Relaxed structures: amorphous SiO2/HfO2 with an oxide layer of 75% Sm and 25% Dy

Each slab has the added oxide between SiO2 below and HfO2 above. Learned potentials melted, quenched and relaxed it. DFT then relaxed only its middle, for up to 12 steps.

A slab (Dy2Hf24O108Si24Sm6), relaxed in r2SCAN:
164
Lattice="10.5 0 0 0 10.5 0 0 0 29" pbc="T T F"
O 4.816 9.271 5.247
O 5.303 1.534 5.374
O 2.946 6.941 5.471
O 7.318 10.379 5.459
O 1.127 8.597 5.562
O 5.71 4.229 5.675
Si 5.718 0.02 5.821
O 1.994 0.681 5.891
O 0.053 6.23 6.038
O 5.503 6.865 5.956
Si 4.252 7.87 5.963
O 3.381 3.003 6.222
O 7.854 5.862 6.173
Si 1.434 7.113 6.157
O 9.991 10.393 6.165
O 0.699 2.908 6.331
Si 5.011 2.874 6.256
O 8.59 2.023 6.448
Si 1.025 9.971 6.39
Si 8.499 0.38 6.471
Si 6.28 5.552 6.462
Si 2.096 2.129 6.647
Si 9.253 5.872 7.006
Si 9.8 2.844 7.178
O 5.594 0.103 7.444
O 3.852 8.416 7.43
O 9.397 4.352 7.544
O 5.571 2.79 7.8
O 1.685 7.072 7.776
O 1.512 9.627 7.92
O 8.112 10.235 7.914
O 6.005 5.307 8.063
O 2.183 1.842 8.252
O 9.069 6.907 8.269
Si 2.499 8.381 8.312
O 10.091 1.973 8.515
Si 6.66 10.375 8.626
Si 5.738 3.947 8.939
O 6.147 8.924 9.192
Si 1.004 2.077 9.346
O 7.189 3.577 9.471
O 6.698 1.015 9.73
O 2.991 8.683 9.822
Si 8.949 6.636 9.949
O 1.303 3.483 10.182
O 4.746 4.096 10.181
O 9.075 5.035 10.243
O 7.543 7.265 10.438
Si 6.062 7.861 10.391
O 5.14 6.52 10.535
O 1.18 1.204 10.741
Si 7.964 4.018 10.787
Si 7.308 1.256 11.225
O 9.879 7.174 11.196
Si 3.583 9.025 11.27
Si 5.248 5.117 11.368
Si 1.704 2.603 11.531
O 8.309 2.583 11.451
O 5.202 8.73 11.517
O 8.102 10.465 11.647
O 6.874 4.835 11.726
O 3.334 2.575 11.762
O 3.652 0.044 11.91
O 5.906 1.667 11.999
O 2.729 8.122 12.28
Si 4.349 1.494 12.403
O 4.669 4.938 12.822
Si 9.549 6.816 12.819
O 1.172 3.034 12.957
O 9.331 5.267 13.224
O 8.235 7.542 13.466
O 0.316 7.695 13.469
Si 1.944 7.61 13.642
Sm 8.889 9.863 13.579
O 4.317 1.554 14.013
Sm 4.662 9.441 14.019
O 2.442 6.154 14.088
O 6.721 10.076 14.133
Dy 3.135 4.009 14.234
Dy 6.896 5.49 14.162
O 8.978 1.437 14.298
Sm 9.981 3.39 14.501
O 5.515 7.298 14.49
O 2.498 8.643 14.752
O 7.749 3.704 15.315
Sm 7.019 1.459 15.367
O 1.401 4.068 15.584
O 4.493 4.73 15.764
Sm 3.715 7.022 15.975
Sm 6.992 8.134 15.976
O 7.871 6.108 16.086
O 8.35 9.98 16.061
O 4.957 9.306 16.268
O 9.868 3.261 17.086
Hf 8.289 4.534 17.254
Hf 1.195 4.343 17.528
O 5.509 6.571 17.511
O 6.644 1.003 17.648
O 3.031 3.252 17.626
O 2.743 5.83 17.726
O 6.439 3.782 17.755
O 10.09 5.698 17.767
O 2.814 8.517 17.762
O 2.883 0.506 17.917
O 10.149 0.689 17.874
Hf 4.581 4.576 17.859
Hf 8.356 10.156 18.015
O 9.752 8.653 18.207
Hf 4.543 9.805 18.163
O 6.852 8.798 18.318
Hf 1.166 9.806 18.361
O 1.142 3.14 19.242
Hf 2.99 2.035 19.27
Hf 9.938 2.119 19.3
Hf 6.506 2.241 19.281
O 8.326 3.302 19.264
Hf 10.047 6.979 19.309
Hf 2.854 7.14 19.35
Hf 6.205 7.152 19.313
O 4.703 3.179 19.475
O 8.097 6.287 19.607
O 4.57 8.402 19.595
O 4.777 0.687 19.709
O 1.209 8.359 19.709
O 8.209 0.737 19.788
O 4.61 5.818 19.762
O 1.211 5.858 19.831
O 1.222 0.638 19.854
O 2.932 1.84 21.436
O 6.428 1.836 21.437
O 9.933 1.835 21.442
O 2.934 7.089 21.443
O 6.43 7.086 21.446
O 9.929 7.085 21.446
O 2.927 4.563 21.638
O 6.428 4.562 21.637
O 9.933 4.559 21.637
O 2.928 9.814 21.641
O 6.431 9.809 21.636
O 9.929 9.81 21.633
Hf 1.179 0.426 21.922
Hf 4.681 0.423 21.924
Hf 8.179 0.425 21.923
Hf 1.18 5.674 21.93
Hf 4.679 5.676 21.931
Hf 8.182 5.675 21.928
Hf 2.929 3.087 23.023
Hf 6.428 3.088 23.021
Hf 9.93 3.089 23.024
Hf 2.929 8.339 23.027
Hf 6.431 8.337 23.028
Hf 9.93 8.342 23.025
O 1.187 1.793 23.396
O 4.681 1.793 23.395
O 8.173 1.797 23.393
O 8.181 4.236 23.448
O 1.186 7.046 23.4
O 4.68 7.043 23.405
O 8.182 7.045 23.401
O 1.175 9.487 23.45
O 4.681 9.483 23.449
O 8.181 9.487 23.449
O 1.178 4.234 23.456
O 4.676 4.234 23.451

A slab (Dy2Hf24O108Si24Sm6), relaxed in r2SCAN:
164
Lattice="10.5 0 0 0 10.5 0 0 0 29" pbc="T T F"
O 3.835 1.949 5.152
O 5.42 7.312 5.151
O 4.566 9.791 5.234
O 7.179 9.641 5.312
O 4.214 4.76 5.399
O 2.009 0.063 5.585
O 0.617 8.298 5.642
O 9.753 10.49 5.644
O 2.869 7.014 5.69
Si 5.799 8.831 5.717
Si 3.579 0.453 5.795
O 0.619 5.64 5.778
Si 4.319 6.324 5.894
O 7.817 1.751 6.001
Si 3.627 3.347 5.998
Si 8.202 0.136 6.124
Si 0.658 9.84 6.14
O 2.006 3.444 6.175
Si 1.352 7.005 6.238
O 9.778 3.491 6.286
Si 0.667 4.243 6.608
Si 8.435 2.931 6.986
O 5.976 8.555 7.31
O 3.978 0.544 7.373
O 4.425 3.103 7.394
O 7.401 4.099 7.509
O 4.625 6.351 7.497
O 0.725 9.852 7.749
O 8.092 10.269 7.719
O 1.272 7.04 7.872
Si 4.677 1.736 8.232
O 0.771 4.534 8.207
Si 5.634 7.336 8.323
O 8.822 2.155 8.353
O 6.238 1.427 8.556
Si 7.788 0.97 8.767
O 6.863 6.361 8.773
Si 7.19 4.768 9.011
Si 1.224 5.887 8.981
Si 1.016 10.036 9.309
O 1.151 1.136 9.559
O 3.849 1.823 9.587
O 4.874 8.103 9.581
O 2.369 9.188 9.667
O 2.617 5.782 9.806
O 6.033 4.08 9.943
O 8.535 4.546 9.868
O 0.068 6.112 10.058
O 8.077 0.517 10.275
O 10.301 9.538 10.267
Si 3.716 8.831 10.485
O 0.456 3.506 10.639
Si 9.897 4.761 10.688
Si 0.904 1.979 10.941
Si 3.821 1.404 11.135
O 4.125 10.259 11.233
Si 9.307 10.438 11.23
Si 3.023 5.97 11.362
Si 5.488 3.943 11.489
O 3.324 7.625 11.595
O 10.169 1.263 11.704
O 2.355 1.831 11.705
O 4.308 5.053 11.651
O 4.964 2.396 11.787
O 9.694 5.126 12.22
O 1.871 5.647 12.446
O 8.667 9.763 12.49
O 6.628 4.242 12.582
Si 0.438 5.15 13.289
Sm 2.099 7.931 13.913
Sm 7.487 1.354 14.015
O 0.486 3.752 14.001
O 0.912 9.67 13.969
Si 6.983 4.835 14.129
O 7.97 6.069 14.136
O 0.303 6.522 14.151
Sm 8.072 8.302 14.201
O 6.61 9.897 14.186
O 5.543 5.288 14.817
O 5.394 1.499 15.031
O 7.423 3.53 14.979
O 3.932 8.035 15.132
O 9.33 0.966 15.28
Sm 5.13 9.94 15.824
Hf 0.281 10.124 15.753
Dy 10.478 2.849 15.996
O 6.458 7.939 15.952
Sm 5.007 3.337 16.064
O 9.244 8.648 16.13
O 1.523 1.188 16.213
Hf 4.879 6.667 16.216
O 1.458 8.242 16.2
Dy 10.418 6.615 16.316
O 0.939 4.745 16.461
O 3.587 5.182 16.614
O 3.514 2.815 17.797
O 9.034 3.311 17.758
O 6.233 10.091 17.815
O 6.241 6.152 17.884
O 8.914 6.213 17.898
Sm 7.566 8.239 17.885
O 6.159 3.281 17.955
Hf 2.196 4.589 18.027
O 0.775 10.028 17.968
O 3.497 9.981 18.008
O 1.016 2.855 18.145
Hf 2.167 8.379 18.13
O 1.153 6.561 18.217
O 3.946 7.373 18.159
Hf 2.274 1.203 18.273
Hf 7.679 4.606 18.405
O 9.098 1.136 19.519
Hf 4.927 2.985 19.536
O 3.809 4.806 19.493
O 9.233 8.282 19.526
Hf 5.197 10.257 19.491
Hf 10.076 2.887 19.561
Hf 5.076 6.378 19.568
Hf 10.176 6.364 19.632
O 3.793 1.283 19.723
Hf 10.197 10.049 19.687
O 6.068 8.268 19.932
O 1.133 1.188 20.039
O 1.048 4.733 19.969
O 8.985 4.679 19.967
O 1.359 8.403 20.025
O 6.268 1.337 20.063
O 6.352 4.759 20.067
O 5.188 3.026 21.69
O 10.443 3.01 21.691
O 5.191 6.515 21.69
O 10.447 6.513 21.692
O 5.19 10.013 21.683
O 10.44 10.019 21.686
O 2.467 3.02 21.889
O 7.716 3.019 21.884
O 2.47 6.517 21.886
O 7.722 6.513 21.879
O 2.467 10.018 21.878
O 7.714 10.015 21.889
Hf 1.352 1.267 22.172
Hf 6.604 1.268 22.171
Hf 1.354 4.768 22.177
Hf 6.601 4.768 22.175
Hf 1.354 8.268 22.169
Hf 6.603 8.262 22.171
Hf 3.938 3.019 23.276
Hf 9.188 3.015 23.273
Hf 3.939 6.518 23.275
Hf 9.187 6.513 23.273
Hf 3.938 10.017 23.266
Hf 9.19 10.014 23.271
O 5.23 1.269 23.638
O 10.481 1.262 23.645
O 5.232 4.77 23.649
O 10.481 4.763 23.647
O 5.231 8.268 23.642
O 10.481 8.27 23.639
O 2.791 1.266 23.697
O 8.041 1.268 23.699
O 2.79 4.771 23.706
O 8.04 4.768 23.701
O 2.791 8.271 23.696
O 8.041 8.26 23.699

A slab (Dy2Hf24O108Si24Sm6), relaxed in r2SCAN:
164
Lattice="10.5 0 0 0 10.5 0 0 0 29" pbc="T T F"
O 3.696 0.195 5.109
O 1.957 2.213 5.147
O 0.95 10.071 5.196
O 6.264 9.827 5.31
O 7.103 7.134 5.483
O 8.821 9.131 5.492
Si 2.177 0.62 5.57
O 6.562 4.452 5.577
O 9.173 5.46 5.573
O 1.336 4.87 5.663
O 0.394 7.495 5.824
O 3.919 3.954 5.922
Si 7.304 8.705 5.938
Si 5.102 0.3 5.966
Si 2.313 3.588 6.013
Si 7.601 5.665 6.02
Si 10.387 9.056 5.98
O 5.554 1.892 6.086
Si 0.138 5.901 6.174
Si 5.445 3.518 6.38
O 2.238 0.575 7.178
O 10.259 9.547 7.523
O 4.855 10.169 7.45
O 2.057 3.175 7.561
O 7.612 5.646 7.642
O 6.982 8.707 7.551
O 0.058 5.784 7.789
O 5.776 3.847 7.97
Si 1.889 1.726 8.245
Si 5.565 8.991 8.316
O 4.657 7.613 8.355
O 0.335 1.472 8.642
Si 6.919 4.729 8.774
O 2.067 7.064 8.905
Si 10.296 10.442 8.852
Si 0.824 6.04 9.197
O 3.007 1.509 9.364
O 8.021 3.74 9.458
Si 3.596 7.03 9.477
O 8.847 0.087 9.594
O 5.776 9.537 9.809
O 1.416 4.69 9.92
O 6.404 5.733 9.91
O 0.85 9.826 9.928
O 3.822 5.492 9.957
O 10.279 6.681 10.292
Si 3.222 1.674 10.944
Si 2.748 4.695 10.903
O 3.686 7.866 10.87
Si 8.35 3.57 11.034
Si 8.652 0.506 11.159
O 3.417 3.245 11.223
Si 5.68 10.168 11.287
O 4.567 0.861 11.379
O 8.743 2.095 11.409
Si 6.693 5.724 11.507
Si 0.984 10.284 11.496
O 1.817 1.208 11.629
O 9.605 4.465 11.565
O 7.178 0.138 11.677
Si 9.593 6.121 11.658
O 8.037 6.606 11.741
O 7.043 4.148 11.847
O 9.917 10.436 12.002
O 5.41 6.359 12.209
O 2.39 5.302 12.348
Si 4.463 7.707 12.296
O 5.346 9.051 12.401
O 1.762 9.254 12.367
O 10.307 6.385 13.053
O 3.687 7.402 13.661
Sm 0.781 4.195 13.849
Sm 1.461 7.708 13.808
O 6.368 5.142 14.366
Sm 4.128 5.166 14.441
O 2.709 3.335 14.492
O 9.675 2.937 14.867
Sm 7.301 3.338 15.23
O 1.632 5.811 15.246
O 8.012 0.643 15.336
O 5.971 9.073 15.683
Sm 6.98 6.771 15.878
O 1.217 8.447 15.878
Dy 3.281 1.859 15.971
O 1.184 0.983 16.059
Si 7.331 9.855 16.064
O 5.126 3.149 16.185
Hf 9.718 1.531 16.288
O 8.456 8.678 16.257
O 8.302 5.017 16.395
O 4.929 5.939 16.534
O 3.431 10.399 16.92
Hf 1.387 6.755 16.988
O 8.04 2.412 17.305
Hf 1.542 9.867 17.35
O 9.999 0.034 17.744
O 7.024 10.251 17.678
Hf 4.74 4.42 17.816
O 2.77 5.396 17.878
Dy 4.946 9.048 17.882
O 10.482 2.718 17.983
O 3.132 2.803 18.024
O 0.091 5.335 17.962
O 2.803 7.979 17.963
O 10.427 7.899 18.121
Hf 8.719 4.159 18.181
O 6.905 7.533 18.158
Hf 8.642 9.022 18.422
O 6.668 4.502 18.474
Hf 1.509 3.978 18.694
O 1.641 0.317 19.198
O 4.824 0.197 19.285
Sm 6.821 1.488 19.377
O 4.739 5.469 19.61
Hf 10.239 1.284 19.65
Hf 3.391 1.437 19.717
O 8.595 5.496 19.723
Hf 6.64 6.312 19.714
Hf 3.164 6.808 19.725
O 8.641 0.078 19.806
Hf 10.328 6.654 19.786
O 8.75 2.757 20.003
O 4.934 7.923 20.036
O 4.92 2.722 20.098
O 1.516 5.393 20.103
O 1.5 2.653 20.198
O 1.487 7.926 20.247
O 8.636 7.954 20.151
O 3.268 1.536 21.798
O 6.773 1.537 21.799
O 10.271 1.536 21.799
O 3.276 6.787 21.799
O 6.777 6.787 21.795
O 10.273 6.786 21.797
O 3.277 4.064 21.998
O 6.779 4.065 21.995
O 10.276 4.064 21.997
O 3.276 9.316 21.993
O 6.774 9.314 21.99
O 10.276 9.314 21.993
Hf 1.525 2.952 22.284
Hf 5.028 2.954 22.283
Hf 8.526 2.952 22.285
Hf 1.526 8.203 22.28
Hf 5.025 8.203 22.278
Hf 8.525 8.202 22.278
Hf 3.274 0.29 23.383
Hf 6.774 0.287 23.382
Hf 10.274 0.289 23.383
Hf 3.277 5.538 23.385
Hf 6.779 5.542 23.383
Hf 10.276 5.538 23.385
O 1.523 1.584 23.757
O 5.022 1.585 23.755
O 8.524 1.585 23.759
O 1.525 4.392 23.812
O 5.029 4.394 23.809
O 8.527 4.395 23.809
O 1.526 6.834 23.753
O 5.028 6.835 23.752
O 8.525 6.838 23.756
O 1.524 9.643 23.805
O 5.025 9.643 23.806
O 8.523 9.644 23.802

A slab (Dy2Hf24O108Si24Sm6), relaxed in r2SCAN:
164
Lattice="10.5 0 0 0 10.5 0 0 0 29" pbc="T T F"
O 8.274 3.358 5.049
O 6.327 1.685 5.131
O 5.627 4.313 5.365
O 10.084 5.055 5.458
O 4.597 10.316 5.491
O 1.891 0.118 5.59
Si 6.782 3.162 5.621
O 0.167 2.249 5.764
Si 9.652 3.538 5.905
O 1.067 7.062 5.911
O 9.02 7.674 5.931
O 9.786 10.264 5.89
O 7.184 9.766 5.993
Si 5.993 0.391 6.059
O 3.271 8.268 6.13
O 3.303 5.57 6.206
Si 3.222 9.884 6.211
Si 0.534 0.724 6.293
Si 10.114 6.482 6.269
Si 8.67 9.215 6.421
Si 4.653 4.762 6.63
Si 2.508 6.942 6.623
O 6.888 3.154 7.249
O 4.352 3.371 7.467
O 9.363 3.619 7.489
O 5.704 0.952 7.582
O 5.41 5.811 7.596
O 3.261 10.345 7.763
O 0.81 0.624 7.922
O 9.987 6.098 7.861
O 8.748 9.251 8.043
Si 5.638 2.513 8.056
O 2.224 7.022 8.215
Si 9.175 4.836 8.527
O 6.569 7.898 8.541
Si 2.168 0.381 8.812
O 7.698 5.417 8.791
Si 6.348 6.304 8.796
O 2.79 1.908 9.122
Si 7.489 9.121 9.119
O 2.006 4.61 9.282
O 6.348 10.209 9.533
Si 2.005 6.211 9.616
O 5.825 2.328 9.675
Si 2.275 3.154 10.019
O 9.652 4.289 9.963
O 2.008 9.997 10.113
O 5.66 6.02 10.183
O 0.637 6.718 10.322
O 0.858 2.499 10.544
Si 5.991 0.932 10.55
O 8.246 9.059 10.576
O 3.185 6.615 10.751
O 3.221 3.535 11.251
O 7.427 0.986 11.438
Si 4.707 6.538 11.352
O 9.996 0.309 11.538
Si 9.44 4.131 11.548
O 4.762 0.644 11.568
O 7.815 4.297 11.699
Si 8.507 10.222 11.662
Si 0.445 1.604 11.813
Si 10.496 6.75 11.829
O 5.09 7.983 11.947
Sm 3.159 9.374 11.889
O 8.965 7.153 12.071
O 10.454 5.154 12.293
O 9.737 2.697 12.381
O 5.264 5.488 12.515
O 1.006 7.753 12.611
O 1.72 1.202 12.692
Si 6.56 4.47 12.716
Sm 3.632 2.438 13.009
O 5.939 3.026 13.007
O 8.172 9.861 13.235
Sm 7.259 7.562 13.294
Sm 7.899 1.829 13.769
O 7.267 5.149 14.018
O 2.837 8.782 13.997
Si 1.419 8.06 14.212
O 3.197 3.782 14.763
O 1.291 6.62 14.935
O 0.33 9.073 14.853
O 8.284 7.676 15.222
O 6.648 2.515 15.454
O 9.022 1.102 15.591
Sm 5.298 4.507 15.648
Hf 9.073 9.548 15.56
O 0.132 4.077 15.731
Hf 1.927 4.934 15.867
Dy 8.741 5.286 15.872
O 7.061 9.907 16.175
O 3.734 6.087 16.297
O 6.655 5.909 16.519
Hf 6.992 1.226 16.91
Dy 7.133 7.739 17.481
O 2.079 1.024 17.647
Sm 10.449 2.379 17.562
O 2.109 3.648 17.632
O 8.674 3.886 17.584
O 9.302 9.091 17.552
O 5.059 3.606 17.699
O 1.533 6.115 17.67
O 9.051 6.458 17.677
Hf 3.403 7.344 17.816
O 5.06 8.472 17.77
O 1.814 8.672 17.811
O 5.281 0.882 17.896
O 8.311 1.224 18.349
Hf 3.598 2.183 18.262
Hf 0.146 7.486 18.28
O 3.688 5.959 19.21
O 6.937 6.129 19.221
Hf 1.844 10.205 19.231
Hf 1.756 4.821 19.331
Hf 5.471 4.778 19.34
Hf 8.706 4.939 19.267
Hf 5.104 9.857 19.296
O 0.149 0.784 19.351
Hf 8.991 10.185 19.368
O 0.088 3.575 19.62
O 7.077 9.182 19.563
O 3.565 0.75 19.707
O 0.066 6.096 19.717
O 3.49 3.474 19.835
O 7.07 3.617 19.849
O 3.492 8.707 19.779
O 0.053 8.795 19.822
O 1.802 4.697 21.439
O 5.303 4.701 21.44
O 8.794 4.701 21.441
O 1.802 9.946 21.434
O 5.303 9.949 21.436
O 8.793 9.95 21.436
O 1.805 2.17 21.63
O 5.307 2.173 21.636
O 8.805 2.174 21.633
O 1.804 7.42 21.632
O 5.305 7.422 21.636
O 8.803 7.423 21.634
Hf 0.055 3.286 21.922
Hf 3.555 3.286 21.921
Hf 7.054 3.29 21.924
Hf 0.055 8.534 21.918
Hf 3.556 8.535 21.919
Hf 7.054 8.54 21.922
Hf 1.805 0.698 23.017
Hf 5.306 0.7 23.021
Hf 8.804 0.701 23.02
Hf 1.805 5.949 23.022
Hf 5.306 5.95 23.025
Hf 8.803 5.951 23.025
O 0.056 1.846 23.446
O 3.554 1.845 23.447
O 7.056 1.847 23.448
O 0.053 4.655 23.393
O 3.555 4.655 23.395
O 7.052 4.657 23.403
O 0.055 7.097 23.447
O 3.554 7.097 23.449
O 7.056 7.099 23.45
O 0.052 9.905 23.387
O 3.554 9.904 23.39
O 7.053 9.906 23.397

A slab (Dy2Hf24O108Si24Sm6), relaxed in r2SCAN:
164
Lattice="10.5 0 0 0 10.5 0 0 0 30" pbc="T T F"
O 10.432 10.447 5.42
O 2.629 0.649 5.52
O 0.204 5.222 5.518
O 7.85 9.579 5.543
O 2.8 4.302 5.637
O 0.784 2.546 5.698
O 5.471 4.987 5.749
O 8.093 5.905 5.708
O 6.049 7.687 5.902
O 9.876 7.841 5.871
O 5.212 10.276 5.916
Si 1.084 0.961 6.001
Si 1.238 4.073 6.099
Si 9.383 9.387 6.112
O 4.524 2.376 6.233
Si 6.55 6.152 6.215
Si 9.622 6.257 6.218
Si 4.257 4.004 6.332
Si 6.425 9.243 6.3
Si 4.026 0.804 6.389
O 1.032 0.646 7.589
O 1.184 4.244 7.71
O 9.28 9.691 7.718
O 6.723 6.075 7.81
O 9.85 6.064 7.837
O 3.598 0.367 7.922
O 4.113 4.438 7.89
O 6.734 9.429 7.903
Si 2.177 0.593 8.711
Si 0.467 5.274 8.73
Si 8.024 10.09 8.666
O 7.815 1.216 8.757
O 5.628 2.714 9.036
O 7.975 3.712 9.338
Si 4.758 4.038 9.301
O 1.716 6.111 9.335
Si 6.544 6.423 9.371
O 2.065 1.965 9.552
Si 7.111 2.376 9.62
O 1.849 9.859 9.674
O 5.798 7.737 9.936
O 5.659 5.191 9.991
O 8.034 6.319 9.975
O 10.184 4.697 10.056
O 8.242 9.448 10.149
Si 8.551 4.833 10.351
O 3.683 3.759 10.459
Si 2.95 2.38 10.844
Si 2.023 6.614 10.855
O 4.034 1.163 11.029
O 0.997 7.867 11.028
O 3.522 7.204 11.06
Si 1.23 9.437 11.095
O 7.039 2.045 11.188
Si 5.012 7.752 11.384
O 10.332 10.113 11.549
Si 8.798 9.547 11.682
O 8.263 4.531 11.874
O 4.931 9.313 11.898
O 1.705 5.526 11.963
Si 3.933 0.045 12.188
O 2.109 2.57 12.174
O 2.377 9.917 12.181
Sm 0.041 3.841 12.504
O 5.83 6.932 12.509
O 7.794 10.475 12.542
O 8.838 8.155 12.586
Si 7.667 1.632 12.685
O 9.145 2.169 12.923
Sm 6.198 4.575 13.194
O 4.019 0.728 13.649
O 9.968 5.856 13.649
O 6.518 2.165 13.716
Si 9.849 7.458 13.742
O 0.825 8.055 13.729
O 3.997 4.445 13.837
Hf 2.916 2.784 14.202
Sm 2.167 6.014 14.166
O 1.303 3.917 14.374
O 3.567 7.85 14.408
Dy 6.854 7.803 14.367
Dy 1.892 9.812 14.445
O 1.434 1.393 14.565
O 7.206 5.716 14.741
O 9.017 7.784 15.154
O 7.426 9.997 15.442
Sm 5.481 0.794 15.565
O 0.1 10.115 15.671
O 8.965 2.893 15.913
Sm 9.253 5.174 15.885
Si 4.038 8.257 15.884
O 3.566 9.851 15.975
Hf 0.191 1.78 16.068
O 3.674 2.374 16.091
O 0.821 6.147 16.057
O 5.603 8.21 16.101
Hf 8.934 9.5 16.514
O 0.889 3.423 17.018
O 3.106 7.57 17.012
O 6.386 1.671 17.462
O 9.351 0.87 17.568
O 1.524 1.058 17.652
Hf 8.162 2.593 17.837
O 3.048 4.93 17.842
Hf 1.563 6.393 17.835
Hf 2.632 2.95 17.866
O 8.284 4.619 17.925
O 0.596 8.329 18.104
O 8.08 8.481 18.123
Sm 2.61 9.58 18.129
O 4.812 9.948 18.459
O 10.388 6.034 18.905
O 5.338 6.721 18.88
Hf 6.12 8.562 18.994
O 4.369 3.139 19.201
Hf 0.254 1.136 19.386
Hf 5.714 1.613 19.431
O 9.608 2.829 19.36
Hf 9.652 8.136 19.509
Hf 4.19 5.32 19.55
O 7.139 2.842 19.691
O 1.79 2.774 19.754
Hf 9.136 4.786 19.763
O 2.556 6.535 19.755
O 6.883 10.332 19.837
O 9.648 10.037 19.918
O 1.772 10.304 19.953
O 8.217 6.647 20.198
O 5.769 8.328 21.133
O 0.35 4.886 21.332
O 5.558 5.203 21.294
O 0.379 8.061 21.356
O 0.473 1.355 21.499
O 2.981 8.354 21.503
O 2.998 1.236 21.648
O 5.793 1.389 21.56
O 3.058 4.892 21.562
Hf 2.158 3.1 21.79
Hf 1.951 6.554 21.808
Hf 6.985 10.049 21.796
O 8.253 4.593 21.852
Hf 1.869 10.05 21.872
Hf 7.194 6.419 21.979
O 8.229 8.445 22.023
O 8.304 0.96 22.448
Hf 7.105 2.898 22.938
Hf 4.468 8.327 22.917
Hf 9.832 4.778 23.036
Hf 4.588 5.028 23.071
Hf 9.89 8.12 23.074
Hf 4.52 1.141 23.17
Hf 10.065 1.441 23.169
O 3.744 3.105 23.24
O 0.829 3.104 23.315
O 0.638 6.53 23.378
O 3.325 6.645 23.407
O 5.816 6.857 23.353
O 5.763 9.864 23.366
O 8.698 6.47 23.497
O 0.236 10.015 23.522
O 3.213 9.987 23.479
O 8.915 3.05 23.878
O 6.276 4.383 23.857
O 6.046 1.831 24.177

A slab (Dy2Hf24O108Si24Sm6), relaxed in r2SCAN:
164
Lattice="10.5 0 0 0 10.5 0 0 0 29" pbc="T T F"
O 8.019 7.15 5.172
O 6.321 9.27 5.278
O 5.318 6.712 5.424
O 8.17 0.663 5.628
O 4.869 4.063 5.565
O 5.598 1.404 5.8
O 0.346 6.641 5.82
Si 6.573 7.713 5.75
O 3.066 2.214 5.978
Si 6.651 0.181 6.064
O 2.818 5.676 6.071
O 0.367 1.914 6.216
Si 4.449 5.534 6.165
Si 9.285 6.987 6.211
Si 4.62 2.615 6.297
O 8.524 3.012 6.397
Si 9.27 1.555 6.493
O 1.88 10.378 6.543
Si 1.857 1.486 6.775
Si 1.638 6.504 6.821
O 9.398 8.479 6.863
O 8.886 5.684 7.093
O 2.342 7.92 7.141
O 6.735 7.722 7.37
Si 8.494 4.187 7.51
O 6.513 10.289 7.663
O 9.37 0.597 7.816
O 4.791 5.529 7.76
Si 1.972 9.331 7.776
O 4.869 2.918 7.899
Si 9.541 9.507 8.119
O 7.057 4.287 8.21
O 1.124 5.967 8.288
O 2.27 1.735 8.363
O 9.59 3.572 8.537
Si 6.81 8.898 8.48
Si 5.484 4.293 8.555
O 0.569 9.319 8.613
O 3.149 9.835 8.768
O 8.359 8.994 9.143
Si 2.889 0.773 9.529
O 5.859 8.602 9.704
O 9.443 5.754 9.944
Si 0.691 5.944 9.882
O 4.222 1.504 10.021
Si 9.754 4.103 10.043
O 5.399 4.386 10.15
O 0.837 4.356 10.354
O 1.868 0.393 10.736
O 8.886 3.239 11.027
O 0.858 7.062 10.976
O 6.742 1.646 11.095
Dy 8.902 7.673 11.26
Si 5.69 8.866 11.295
Si 5.136 1.354 11.361
Si 5.818 4.937 11.642
O 5.018 10.272 11.627
O 6.711 6.261 11.676
O 4.448 7.935 11.809
Si 7.709 2.623 11.958
O 10.392 9.313 11.985
O 7.084 8.77 12.085
Si 1.157 10.29 12.054
O 4.353 5.069 12.363
O 6.758 3.827 12.465
O 4.556 2.127 12.586
O 0.779 1.114 12.926
O 2.318 9.438 12.991
O 8.581 1.843 13.104
Si 3.661 8.469 13.126
O 8.933 7.1 13.277
O 2.949 7.066 13.639
Si 10.108 1.953 13.723
Sm 0.547 7.485 13.746
Si 3.881 5.681 13.801
Dy 6.787 7.291 13.83
O 0.076 3.484 13.859
O 4.809 8.843 14.192
O 2.857 4.643 14.483
Sm 4.096 2.675 14.645
O 5.237 5.97 14.582
O 10.129 1.216 15.158
O 3.741 0.475 15.325
O 0.126 8.909 15.435
Hf 0.971 4.178 15.481
O 0.535 6.117 15.478
O 6.699 0.727 15.749
Sm 1.635 0.129 15.777
O 6.945 8.388 15.824
Sm 8.647 10.15 15.819
O 2.224 2.57 16.022
Hf 5.284 9.912 15.96
O 4.94 2.967 16.62
O 10.184 3.635 16.868
Sm 0.124 7.528 17.383
O 2.182 8.845 17.535
O 5.08 8.722 17.644
O 8.575 6.33 17.748
O 8.688 8.956 17.677
O 4.987 0.653 17.802
O 8.94 1.077 17.822
Sm 6.746 2.177 17.779
O 1.627 0.887 17.892
Hf 3.515 2.207 17.899
O 1.967 6.152 17.874
O 5.295 6.274 17.948
Hf 7.018 7.652 17.869
Hf 0.132 2.346 18.31
Hf 3.542 7.421 18.282
O 1.995 3.333 18.645
O 7.24 4.002 18.942
O 4.687 3.253 19.118
Hf 8.747 5.224 19.428
O 6.96 8.953 19.438
O 0.069 9.056 19.365
Hf 1.805 10.024 19.429
Hf 8.813 10.174 19.381
Hf 5.465 4.981 19.477
Hf 1.58 5.053 19.509
Hf 5.221 10.078 19.499
O 10.237 3.832 19.586
O 6.934 0.958 19.823
O 3.522 8.791 19.774
O 3.461 0.924 19.855
O 3.508 6.03 19.905
O 0.017 6.337 19.858
O 10.479 1.028 19.951
O 7.05 6.348 19.958
O 1.75 5.097 21.574
O 5.246 5.098 21.576
O 8.755 5.1 21.576
O 1.746 10.348 21.569
O 5.255 10.349 21.57
O 8.75 10.35 21.569
O 1.754 2.376 21.757
O 5.249 2.377 21.762
O 8.752 2.376 21.762
O 1.751 7.622 21.767
O 5.25 7.624 21.764
O 8.749 7.625 21.765
Hf 0.002 1.257 22.049
Hf 3.5 1.258 22.048
Hf 7 1.259 22.05
Hf 0 6.506 22.059
Hf 3.5 6.505 22.059
Hf 6.999 6.508 22.056
Hf 1.753 3.841 23.155
Hf 5.249 3.841 23.157
Hf 8.753 3.841 23.155
Hf 1.75 9.092 23.153
Hf 5.251 9.093 23.153
Hf 8.75 9.096 23.154
O 0.005 5.134 23.533
O 3.496 5.132 23.532
O 7.001 5.135 23.527
O -0.001 10.386 23.524
O 3.498 10.382 23.516
O 7.002 10.388 23.525
O 0.004 2.692 23.575
O 3.5 2.688 23.582
O 7 2.695 23.578
O 3.503 7.942 23.585
O 6.999 7.945 23.582
O 10.498 7.944 23.582
